Relaxed point defects in SrSeCaTe (P4/nmm)

Each is one defect in a periodic cell, named by the atoms that it adds and removes. Nearby atoms may have rearranged, and its site needn't be the most stable one. Unless it was free, the lattice is the bulk crystal's, which may come from another functional.

Ca in place of one Se atom (Ca13Se11Sr12Te12, charge +4), loosely relaxed in r2SCAN+rVV10:
48
Lattice="-8.8986 4.4493 0 -8.8986 -8.8986 0 4.4493 0 12.5917" pbc="T T T"
Sr -10.284 -4.969 1.318
Sr -1.28 -1.653 1.339
Sr -5.596 -5.405 1.402
Sr -14.265 -5.793 1.497
Se -12.52 -3.212 1.54
Sr -5.587 -1.169 1.505
Sr -10.028 -1.095 1.454
Se -3.453 -3.441 1.573
Se -7.825 -3.317 1.557
Se -7.711 1.111 1.581
Se -2.989 1.092 1.689
Ca -9.333 -7.735 2.739
Ca -12.252 -3.269 4.547
Ca -3.342 -3.374 4.624
Ca -7.759 -3.279 4.599
Te -0.948 -1.028 4.631
Ca -7.723 1.053 4.598
Te -9.916 -5.606 4.652
Te -5.62 -5.572 4.655
Te -10.006 -1.101 4.682
Te -5.503 -1.131 4.731
Te -5.53 3.349 4.699
Ca -3.394 1.087 4.791
Ca -7.491 -7.808 5.344
Te -12.222 -3.36 7.657
Te -7.778 -3.355 7.748
Te -3.29 -3.31 7.744
Te -7.76 1.121 7.744
Te -3.262 1.103 7.837
Ca -9.99 -1.102 7.873
Ca -9.978 -5.556 8.037
Ca -5.506 -5.499 7.977
Ca -5.545 -1.116 7.951
Ca -5.508 3.272 8.007
Ca -1.069 -1.129 8.054
Te -7.738 -7.78 8.162
Sr -12.218 -3.349 10.79
Se -10.076 -1.135 10.937
Se -5.503 -5.575 11.022
Sr -7.843 -3.282 10.958
Sr -3.317 -3.296 10.984
Se -5.565 -1.117 10.977
Se -1.045 -1.119 11.039
Sr -7.812 1.055 10.96
Sr -3.276 1.064 11.048
Se -5.482 3.326 11.025
Se -10.006 -5.547 11.075
Sr 1.192 1.082 11.234

Ca in place of one Se atom (Ca13Se11Sr12Te12, charge +3, atomic moments summing to 0.2 μB), loosely relaxed in r2SCAN+rVV10:
48
Lattice="-8.8986 4.4493 0 -8.8986 -8.8986 0 4.4493 0 12.5917" pbc="T T T"
Sr -10.221 -5.024 1.302
Sr -1.283 -1.64 1.318
Sr -5.674 -5.511 1.437
Sr -14.385 -5.658 1.498
Sr -5.564 -1.153 1.499
Sr -10.035 -1.107 1.465
Se -3.476 -3.47 1.563
Se -7.806 -3.285 1.559
Se -12.444 -3.218 1.555
Se -7.723 1.089 1.579
Se -3.044 1.115 1.672
Ca -9.283 -7.771 2.65
Te -9.884 -5.624 4.634
Ca -3.312 -3.355 4.616
Ca -12.212 -3.295 4.593
Ca -7.743 -3.289 4.596
Te -0.949 -1.042 4.634
Ca -7.718 1.061 4.595
Te -5.548 -5.545 4.711
Te -9.99 -1.104 4.705
Te -5.494 -1.122 4.733
Ca -3.362 1.09 4.745
Te -5.501 3.333 4.731
Ca -7.467 -7.785 5.28
Te -12.227 -3.359 7.749
Te -7.765 1.112 7.746
Te -7.775 -3.348 7.751
Te -3.289 -3.304 7.755
Te -3.269 1.103 7.822
Ca -10.002 -1.116 7.902
Ca -5.548 -1.113 7.948
Ca -9.983 -5.549 8.026
Ca -5.507 -5.504 7.98
Ca -1.064 -1.124 8.028
Ca -5.518 3.281 8.003
Te -7.746 -7.78 8.116
Se -10.078 -1.128 10.944
Se -10.003 -5.559 11.046
Se -5.546 -5.532 10.971
Sr -12.249 -3.35 10.968
Sr -7.849 -3.282 10.967
Sr -3.319 -3.294 10.999
Se -5.568 -1.111 10.972
Se -1.056 -1.115 11.021
Sr -7.835 1.046 10.964
Sr -3.285 1.069 11.048
Se -5.532 3.293 10.987
Sr 1.172 1.1 11.206

Ca in place of one Se atom (Ca13Se11Sr12Te12, charge +1, atomic moments summing to 0.3 μB), relaxed in r2SCAN+rVV10:
48
Lattice="-8.8986 4.4493 0 -8.8986 -8.8986 0 4.4493 0 12.5917" pbc="T T T"
Sr -10.196 -5.129 1.277
Sr -1.292 -1.553 1.281
Sr -5.715 -5.606 1.524
Sr -14.492 -5.533 1.545
Sr -10.047 -1.113 1.476
Sr -5.539 -1.119 1.499
Se -3.478 -3.463 1.558
Se -7.801 -3.276 1.559
Se -12.375 -3.232 1.573
Se -7.758 1.078 1.572
Se -3.145 1.12 1.69
Ca -9.11 -7.791 2.534
Te -9.894 -5.625 4.641
Ca -12.195 -3.33 4.627
Ca -7.745 -3.316 4.581
Ca -3.279 -3.321 4.602
Te -0.97 -1.055 4.639
Ca -7.73 1.084 4.582
Te -9.986 -1.109 4.725
Te -5.511 -1.121 4.744
Ca -3.316 1.081 4.689
Te -5.464 -5.491 4.799
Te -5.457 3.285 4.799
Ca -7.432 -7.769 5.144
Te -7.777 1.093 7.749
Te -12.23 -3.358 7.81
Te -7.785 -3.333 7.756
Te -3.278 -3.292 7.769
Te -3.269 1.087 7.812
Ca -10.024 -1.128 7.938
Ca -9.99 -5.551 8.012
Ca -5.505 -5.502 7.974
Ca -5.545 -1.114 7.95
Ca -1.051 -1.113 7.982
Ca -5.516 3.282 7.983
Te -7.737 -7.778 8.06
Se -5.587 -5.45 10.899
Se -5.587 3.214 10.908
Se -10.002 -5.572 11.036
Sr -7.866 -3.288 10.996
Sr -3.312 -3.296 11.014
Se -10.086 -1.129 10.968
Se -5.569 -1.112 10.967
Se -1.052 -1.105 11.002
Sr -7.852 1.038 10.989
Sr -3.283 1.078 11.043
Sr -12.328 -3.36 11.098
Sr 1.205 1.121 11.214

Ca in place of one Se atom (Ca13Se11Sr12Te12, charge -1, atomic moments summing to 0.3 μB), loosely relaxed in r2SCAN+rVV10:
48
Lattice="-8.8986 4.4493 0 -8.8986 -8.8986 0 4.4493 0 12.5917" pbc="T T T"
Sr -1.333 -1.375 1.326
Sr -14.376 -5.662 1.414
Sr -10.121 -5.381 1.402
Sr -5.636 -5.576 1.51
Sr -10.05 -1.112 1.469
Sr -5.593 -1.126 1.493
Se -3.453 -3.426 1.561
Se -12.285 -3.309 1.56
Se -7.818 -3.3 1.561
Se -7.811 1.108 1.57
Se -3.319 1.085 1.675
Ca -8.239 -8.103 2.476
Ca -7.767 -3.33 4.536
Ca -7.773 1.105 4.538
Ca -12.221 -3.32 4.552
Ca -3.285 -3.291 4.576
Ca -3.349 1.13 4.606
Te -9.943 -5.634 4.694
Te -10.005 -1.104 4.729
Te -0.985 -0.987 4.657
Te -5.615 3.41 4.688
Te -5.457 -5.454 4.827
Te -5.539 -1.102 4.75
Ca -7.555 -7.578 5.289
Te -7.8 1.114 7.744
Te -12.259 -3.346 7.795
Te -7.798 -3.335 7.769
Te -3.3 -3.285 7.792
Te -3.322 1.107 7.79
Ca -10.028 -1.114 7.941
Ca -5.572 -1.109 7.948
Ca -10.026 -5.541 7.98
Ca -5.514 -5.491 8.011
Ca -1.1 -1.107 7.991
Ca -5.553 3.299 7.961
Te -7.767 -7.778 8.137
Se -9.99 -5.596 10.938
Se -10.064 -1.119 10.94
Se -5.589 -1.112 10.945
Se -5.591 3.252 10.894
Se -5.577 -5.511 10.953
Se -1.105 -1.112 10.99
Sr -7.844 1.072 11.017
Sr -12.278 -3.381 11.136
Sr -7.845 -3.322 11.05
Sr -3.342 -3.32 11.069
Sr -3.33 1.102 11.075
Sr 1.169 1.091 11.265

Ca in place of one Te atom (Ca13Se12Sr12Te11, charge +2), relaxed in r2SCAN+rVV10:
48
Lattice="-8.8986 4.4493 0 -8.8986 -8.8986 0 4.4493 0 12.5917" pbc="T T T"
Se -7.794 -7.78 1.235
Sr -14.441 -5.596 1.487
Sr -10.049 -5.523 1.5
Sr -5.547 -5.525 1.497
Sr -10.003 -1.11 1.544
Sr -1.15 -1.139 1.515
Se -12.263 -3.335 1.64
Sr -5.566 -1.104 1.58
Se -3.326 1.121 1.621
Se -7.792 -3.347 1.658
Se -3.342 -3.339 1.678
Se -7.789 1.132 1.662
Ca -7.823 -7.77 3.856
Ca -12.222 -3.347 4.602
Ca -7.793 -3.313 4.643
Ca -7.796 1.097 4.646
Ca -3.359 1.128 4.642
Ca -3.339 -3.327 4.663
Te -10.041 -1.106 4.805
Te -5.545 -1.104 4.834
Te -9.922 -5.662 4.867
Te -5.699 -5.681 4.878
Te -0.991 -0.982 4.899
Te -5.683 3.452 4.877
Ca -7.652 -7.862 6.772
Te -12.385 -3.314 7.746
Te -7.811 -3.351 7.839
Te -3.323 -3.325 7.848
Te -7.759 1.138 7.852
Te -3.189 1.064 7.861
Ca -10.011 -1.107 7.99
Ca -5.55 -1.107 8.028
Ca -10.121 -5.417 8.088
Ca -5.494 -5.385 8.139
Ca -5.404 3.123 8.144
Ca -1.157 -1.243 8.175
Sr -12.256 -3.315 10.925
Se -10.018 -5.551 10.999
Se -5.578 -5.532 11.025
Se -10.016 -1.097 10.983
Se -5.554 -1.11 11.024
Sr 1.116 1.113 10.99
Se -5.549 3.312 11.034
Sr -7.803 -3.312 11.107
Se -1.1 -1.124 11.082
Sr -7.778 1.1 11.129
Sr -3.338 -3.328 11.154
Sr -3.316 1.095 11.157

Ca in place of one Te atom (Ca13Se12Sr12Te11, charge +4), loosely relaxed in r2SCAN+rVV10:
48
Lattice="-8.8986 4.4493 0 -8.8986 -8.8986 0 4.4493 0 12.5917" pbc="T T T"
Se -7.841 -7.769 1.294
Sr -14.497 -5.557 1.463
Sr -10.093 -5.469 1.477
Sr -5.598 -5.525 1.484
Sr -1.152 -1.168 1.539
Sr -10.032 -1.101 1.539
Se -12.313 -3.306 1.6
Sr -5.584 -1.122 1.602
Se -7.82 -3.338 1.652
Se -3.369 -3.345 1.686
Se -7.798 1.122 1.655
Se -3.344 1.127 1.686
Ca -8.075 -7.659 3.936
Ca -12.253 -3.314 4.512
Ca -7.86 -3.273 4.621
Ca -3.328 -3.291 4.637
Ca -7.803 1.059 4.616
Ca -3.342 1.079 4.648
Te -10.064 -5.543 4.843
Te -10.095 -1.093 4.831
Te -5.619 3.345 4.796
Te -5.8 -5.687 4.926
Te -5.559 -1.127 4.858
Te -0.95 -1.005 4.946
Ca -6.652 -8.035 6.678
Te -12.684 -3.328 7.763
Te -7.882 -3.331 7.821
Te -3.275 -3.284 7.827
Te -7.704 1.167 7.841
Te -2.992 0.976 7.861
Ca -10.233 -5.309 7.992
Ca -10.009 -1.055 7.994
Ca -5.536 -1.122 8.027
Ca -1.095 -1.317 8.141
Ca -5.477 -5.135 8.158
Ca -5.214 2.799 8.257
Se -10.012 -5.577 10.901
Se -5.651 -5.553 10.966
Sr -12.285 -3.305 10.969
Se -10.064 -1.09 10.952
Se -5.555 -1.107 10.996
Se -1.047 -1.109 11.046
Se -5.596 3.332 11.01
Sr -7.845 -3.284 11.095
Sr -3.344 -3.305 11.161
Sr -7.791 1.073 11.157
Sr -3.289 1.056 11.184
Sr 1.098 1.112 11.273

Ca in place of one Te atom (Ca13Se12Sr12Te11, charge +3, atomic moments summing to 0.2 μB), loosely relaxed in r2SCAN+rVV10:
48
Lattice="-8.8986 4.4493 0 -8.8986 -8.8986 0 4.4493 0 12.5917" pbc="T T T"
Se -7.84 -7.782 1.337
Sr -14.496 -5.579 1.482
Sr -10.075 -5.498 1.494
Sr -5.603 -5.538 1.497
Sr -1.178 -1.166 1.512
Sr -10.035 -1.109 1.54
Se -12.309 -3.328 1.617
Sr -5.588 -1.109 1.567
Se -3.355 1.132 1.627
Se -3.385 -3.356 1.663
Se -7.818 -3.337 1.652
Se -7.812 1.12 1.651
Ca -8.048 -7.767 4.005
Ca -12.251 -3.337 4.542
Ca -7.861 -3.287 4.624
Ca -3.357 -3.308 4.636
Ca -7.846 1.067 4.625
Ca -3.382 1.097 4.626
Te -10.043 -5.583 4.835
Te -10.101 -1.113 4.825
Te -5.588 -1.119 4.828
Te -1.079 -1.065 4.848
Te -5.744 -5.636 4.888
Te -5.712 3.412 4.872
Ca -6.636 -7.812 6.828
Te -7.855 -3.364 7.83
Te -12.558 -3.33 7.777
Te -3.197 -3.211 7.841
Te -3.119 0.992 7.848
Te -7.755 1.084 7.843
Ca -10.133 -5.457 8.014
Ca -10.032 -1.098 8.001
Ca -5.543 -1.124 8.016
Ca -0.979 -1.151 8.084
Ca -5.379 -5.104 8.196
Ca -5.336 2.866 8.21
Se -10.025 -5.569 10.944
Se -5.596 -5.529 11
Sr -12.274 -3.33 10.989
Se -10.058 -1.112 10.975
Se -5.562 -1.12 11.006
Se -1.056 -1.102 11.031
Se -5.577 3.306 11.015
Sr -7.835 -3.301 11.106
Sr -7.805 1.071 11.135
Sr 1.108 1.12 11.109
Sr -3.309 -3.288 11.162
Sr -3.304 1.061 11.165

Ca in place of one Te atom (Ca13Se12Sr12Te11, charge +1, atomic moments summing to 0.3 μB), loosely relaxed in r2SCAN+rVV10:
48
Lattice="-8.8986 4.4493 0 -8.8986 -8.8986 0 4.4493 0 12.5917" pbc="T T T"
Se -7.794 -7.775 1.269
Sr -14.435 -5.595 1.493
Sr -10.055 -5.528 1.499
Sr -5.542 -5.524 1.5
Sr -10.004 -1.106 1.542
Sr -1.154 -1.134 1.514
Se -12.257 -3.33 1.636
Sr -5.563 -1.102 1.574
Se -3.331 1.119 1.599
Se -7.794 -3.345 1.655
Se -3.341 -3.338 1.674
Se -7.787 1.131 1.656
Ca -7.811 -7.767 3.916
Ca -12.214 -3.349 4.618
Ca -7.794 -3.324 4.657
Ca -3.339 -3.326 4.673
Ca -7.792 1.11 4.659
Ca -3.367 1.133 4.653
Te -9.932 -5.658 4.838
Te -10.031 -1.099 4.793
Te -5.552 -1.108 4.821
Te -5.674 -5.667 4.853
Te -1.009 -0.99 4.873
Te -5.671 3.452 4.857
Ca -7.702 -7.861 6.867
Te -12.256 -3.32 7.747
Te -7.794 -3.362 7.843
Te -3.332 -3.333 7.851
Te -3.292 1.07 7.858
Te -7.772 1.152 7.855
Ca -9.999 -1.107 7.989
Ca -5.561 -1.108 8.022
Ca -10.091 -5.505 8.09
Ca -5.486 -5.469 8.127
Ca -5.418 3.211 8.141
Ca -1.184 -1.186 8.168
Sr -12.264 -3.319 10.922
Sr 1.117 1.112 10.885
Se -10.022 -5.543 11.025
Se -5.573 -5.522 11.038
Se -10.013 -1.096 10.995
Se -5.556 -1.112 11.033
Sr -7.804 -3.316 11.095
Sr -3.338 -3.329 11.139
Se -1.106 -1.133 11.095
Sr -7.777 1.106 11.118
Sr -3.31 1.098 11.133
Se -5.544 3.301 11.055

Te in place of one Ca atom (Ca23Se24Sr24Te25, charge +2), relaxed in r2SCAN+rVV10:
96
Lattice="-8.8986 0 12.5917 -13.3479 8.8986 0 -13.3479 -8.8986 0" pbc="T T T"
Sr -18.909 -5.568 1.524
Sr -14.479 -5.542 1.518
Sr -9.997 -5.54 1.517
Sr -23.343 -1.133 1.518
Sr -18.911 -1.11 1.53
Sr -14.457 -1.108 1.532
Sr -10.011 -1.105 1.526
Sr -5.563 -1.105 1.523
Sr -18.91 3.335 1.529
Sr -14.456 3.333 1.532
Sr -10.01 3.33 1.526
Sr -14.477 7.766 1.518
Se -21.137 -3.33 1.63
Se -16.68 -3.339 1.634
Se -12.238 -3.346 1.622
Se -7.789 -3.345 1.629
Se -21.149 1.114 1.626
Se -16.688 1.112 1.611
Se -12.237 1.112 1.615
Se -7.783 1.112 1.617
Se -3.32 1.111 1.627
Se -16.68 5.565 1.634
Se -12.236 5.57 1.622
Se -25.584 1.113 1.757
Ca -16.716 -7.792 4.63
Ca -21.099 -3.386 4.628
Ca -16.72 -3.291 4.628
Ca -12.236 -3.286 4.631
Ca -21.103 1.116 4.632
Ca -16.694 1.111 4.636
Ca -12.235 1.11 4.632
Ca -7.775 1.11 4.629
Ca -16.723 5.52 4.626
Ca -12.232 5.507 4.631
Ca -21.097 5.6 4.625
Te -25.585 1.111 4.702
Te -14.372 -5.652 4.816
Te -18.878 -5.559 4.79
Te -18.94 -1.117 4.788
Te -14.473 -1.121 4.789
Te -9.997 -1.122 4.789
Te -5.537 -1.112 4.79
Te -27.711 -1.031 4.817
Te -23.445 -1.022 4.815
Te -23.455 3.251 4.815
Te -18.934 3.333 4.79
Te -14.472 3.345 4.789
Te -9.996 3.342 4.789
Te -25.585 1.111 7.697
Te -25.582 -3.327 7.833
Te -21.135 -3.34 7.814
Te -16.689 -3.341 7.814
Te -12.236 -3.348 7.833
Te -30.016 1.11 7.833
Te -21.154 1.112 7.829
Te -16.691 1.111 7.828
Te -12.235 1.111 7.832
Te -7.784 1.111 7.836
Te -21.136 5.561 7.813
Te -16.688 5.563 7.815
Ca -23.361 -5.568 7.996
Ca -18.907 -5.572 7.997
Ca -14.491 -5.528 8.042
Ca -27.838 -1.147 8.043
Ca -23.327 -1.147 8.042
Ca -18.915 -1.104 7.998
Ca -14.462 -1.107 7.998
Ca -10.014 -1.109 7.996
Ca -18.912 3.327 8
Ca -14.459 3.33 7.998
Ca -23.329 3.369 8.042
Ca -18.909 7.792 7.997
Se -23.347 -5.57 11.024
Se -18.919 -5.568 11.021
Se -32.266 -1.107 11.021
Se -27.794 -1.101 11.009
Se -23.373 -1.1 11.007
Se -18.912 -1.119 11.008
Se -14.46 -1.118 11.012
Se -9.999 -1.105 11.024
Se -27.793 3.325 11.008
Se -23.374 3.325 11.007
Se -18.91 3.343 11.009
Se -14.459 3.341 11.013
Sr -21.136 -7.787 11.071
Sr -25.582 -3.348 11.099
Sr -21.134 -3.336 11.089
Sr -16.687 -3.332 11.09
Sr -30.038 1.112 11.098
Sr -25.581 1.112 11.13
Sr -21.124 1.112 11.095
Sr -16.684 1.112 11.091
Sr -12.24 1.111 11.093
Sr -25.582 5.572 11.099
Sr -21.133 5.559 11.09
Sr -16.685 5.555 11.091

One Se vacancy (Ca24Se23Sr24Te24, charge +2), relaxed in r2SCAN+rVV10:
95
Lattice="-8.8986 0 12.5917 -13.3479 8.8986 0 -13.3479 -8.8986 0" pbc="T T T"
Sr -18.897 -5.587 1.486
Sr -14.633 -5.367 1.489
Sr -9.837 -5.367 1.49
Sr -23.183 -1.305 1.49
Sr -18.92 -1.086 1.508
Sr -14.457 -1.085 1.507
Sr -10.01 -1.083 1.485
Sr -5.549 -1.087 1.487
Sr -18.921 3.316 1.509
Sr -14.455 3.312 1.508
Sr -10.009 3.31 1.485
Sr -14.632 7.594 1.489
Se -21.082 -3.391 1.577
Se -12.235 -3.389 1.575
Se -16.734 -3.281 1.579
Se -7.737 -3.28 1.577
Se -21.224 1.113 1.578
Se -16.697 1.114 1.619
Se -12.233 1.113 1.578
Se -7.771 1.113 1.551
Se -3.245 1.113 1.572
Se -16.732 5.508 1.58
Se -12.232 5.616 1.576
Ca -7.775 1.112 4.534
Ca -16.68 -7.786 4.606
Ca -21.12 -3.35 4.622
Ca -16.696 -3.317 4.621
Ca -12.234 -3.322 4.605
Ca -21.136 1.114 4.616
Ca -16.691 1.113 4.624
Ca -12.233 1.112 4.605
Ca -16.694 5.545 4.623
Ca -12.233 5.55 4.606
Ca -21.121 5.577 4.622
Te -18.892 -5.564 4.735
Te -14.424 -5.591 4.707
Te -27.77 -1.079 4.709
Te -23.394 -1.08 4.708
Te -10.003 -1.115 4.734
Te -5.544 -1.109 4.736
Te -23.395 3.308 4.709
Te -10.003 3.341 4.734
Te -18.926 -1.109 4.754
Te -14.46 -1.117 4.755
Te -18.925 3.336 4.755
Te -14.459 3.342 4.755
Ca -25.583 1.114 4.983
Te -7.786 1.113 7.694
Te -25.587 -3.324 7.799
Te -21.139 -3.341 7.801
Te -16.684 -3.336 7.799
Te -12.237 -3.348 7.798
Te -30.033 1.113 7.799
Te -21.149 1.113 7.8
Te -16.685 1.112 7.803
Te -12.223 1.112 7.801
Te -21.137 5.568 7.801
Te -16.682 5.562 7.8
Ca -18.9 -5.55 7.923
Ca -23.374 -5.548 7.924
Ca -10.024 -1.125 7.924
Ca -18.897 7.777 7.925
Ca -14.478 -5.552 7.978
Ca -27.824 -1.118 7.98
Ca -23.35 -1.12 7.982
Ca -18.912 -1.105 7.956
Ca -14.454 -1.105 7.953
Te -25.588 1.114 7.959
Ca -23.348 3.348 7.983
Ca -18.912 3.33 7.956
Ca -14.455 3.329 7.954
Sr -21.134 -7.787 10.802
Se -23.324 -5.589 11.018
Se -18.944 -5.59 11.016
Sr -25.599 -3.315 11.04
Sr -16.668 -3.313 11.037
Se -32.29 -1.083 11.017
Se -27.823 -1.109 10.994
Se -23.362 -1.115 10.995
Se -18.905 -1.115 10.977
Se -14.442 -1.111 10.978
Se -9.975 -1.085 11.018
Sr -30.036 1.113 11.05
Sr -16.677 1.113 11.04
Sr -12.23 1.112 11.044
Se -27.823 3.336 10.994
Se -23.361 3.342 10.995
Se -18.904 3.341 10.977
Se -14.441 3.336 10.978
Sr -25.598 5.542 11.04
Sr -16.667 5.539 11.038
Sr -21.134 -3.322 11.052
Sr -25.588 1.114 11.148
Sr -21.133 1.113 11.054
Sr -21.131 5.548 11.053

One Ca vacancy (Ca23Se24Sr24Te24, charge -2), relaxed in r2SCAN+rVV10:
95
Lattice="-8.8986 0 12.5917 -13.3479 8.8986 0 -13.3479 -8.8986 0" pbc="T T T"
Se -25.583 1.112 1.393
Sr -18.903 -5.555 1.507
Sr -14.411 -5.613 1.547
Sr -10.058 -5.614 1.546
Sr -23.406 -1.061 1.546
Sr -18.915 -1.116 1.505
Sr -14.46 -1.123 1.506
Sr -10.013 -1.126 1.508
Sr -5.555 -1.119 1.507
Sr -18.915 3.339 1.505
Sr -14.46 3.346 1.506
Sr -10.013 3.349 1.508
Sr -14.411 7.837 1.547
Se -21.136 -3.339 1.571
Se -16.683 -3.339 1.571
Se -12.234 -3.33 1.575
Se -7.788 -3.336 1.571
Se -21.122 1.112 1.574
Se -16.681 1.112 1.587
Se -12.233 1.112 1.581
Se -7.79 1.112 1.573
Se -3.351 1.112 1.571
Se -16.683 5.562 1.57
Se -12.234 5.554 1.575
Ca -16.618 -7.786 4.613
Ca -16.665 -3.359 4.61
Ca -12.236 -3.417 4.613
Ca -21.151 -3.315 4.609
Ca -21.199 1.112 4.613
Ca -16.675 1.11 4.606
Ca -12.235 1.111 4.605
Ca -7.794 1.112 4.591
Ca -21.151 5.538 4.607
Ca -16.666 5.583 4.608
Ca -12.235 5.639 4.613
Te -18.92 -5.569 4.756
Te -14.482 -5.544 4.76
Te -27.831 -1.133 4.76
Te -23.337 -1.131 4.759
Te -18.896 -1.106 4.76
Te -14.445 -1.111 4.76
Te -10.023 -1.112 4.756
Te -5.572 -1.105 4.756
Te -18.896 3.328 4.76
Te -14.446 3.333 4.76
Te -10.023 3.334 4.755
Te -23.336 3.355 4.759
Te -25.589 -3.35 7.818
Te -21.138 -3.336 7.821
Te -16.683 -3.336 7.822
Te -12.241 -3.326 7.818
Te -30.05 1.112 7.819
Te -25.584 1.111 7.841
Te -21.119 1.112 7.822
Te -16.685 1.112 7.815
Te -12.241 1.112 7.811
Te -7.791 1.112 7.773
Te -21.138 5.56 7.82
Te -16.684 5.558 7.821
Ca -14.43 -5.597 7.904
Ca -27.778 -1.08 7.903
Ca -23.393 -1.08 7.902
Ca -23.393 3.305 7.902
Ca -23.363 -5.556 7.955
Ca -18.909 -5.555 7.956
Ca -18.911 -1.12 7.956
Ca -14.462 -1.118 7.956
Ca -10.014 -1.119 7.956
Ca -18.913 3.343 7.955
Ca -14.464 3.342 7.955
Ca -18.908 7.779 7.956
Sr -21.131 -7.787 11.011
Se -23.371 -5.555 10.97
Se -18.9 -5.554 10.974
Se -32.248 -1.122 10.973
Se -27.814 -1.12 10.987
Se -23.35 -1.119 10.99
Se -18.908 -1.11 10.988
Se -14.462 -1.11 10.983
Se -10.023 -1.121 10.97
Sr -25.586 1.111 11.048
Se -27.814 3.342 10.988
Se -23.35 3.341 10.99
Se -18.909 3.332 10.988
Se -14.463 3.332 10.982
Sr -25.58 -3.332 11.064
Sr -21.136 -3.347 11.068
Sr -16.685 -3.349 11.067
Sr -30.033 1.111 11.066
Sr -21.144 1.111 11.065
Sr -16.685 1.111 11.064
Sr -12.226 1.111 11.068
Sr -25.58 5.554 11.064
Sr -21.137 5.569 11.067
Sr -16.686 5.571 11.067
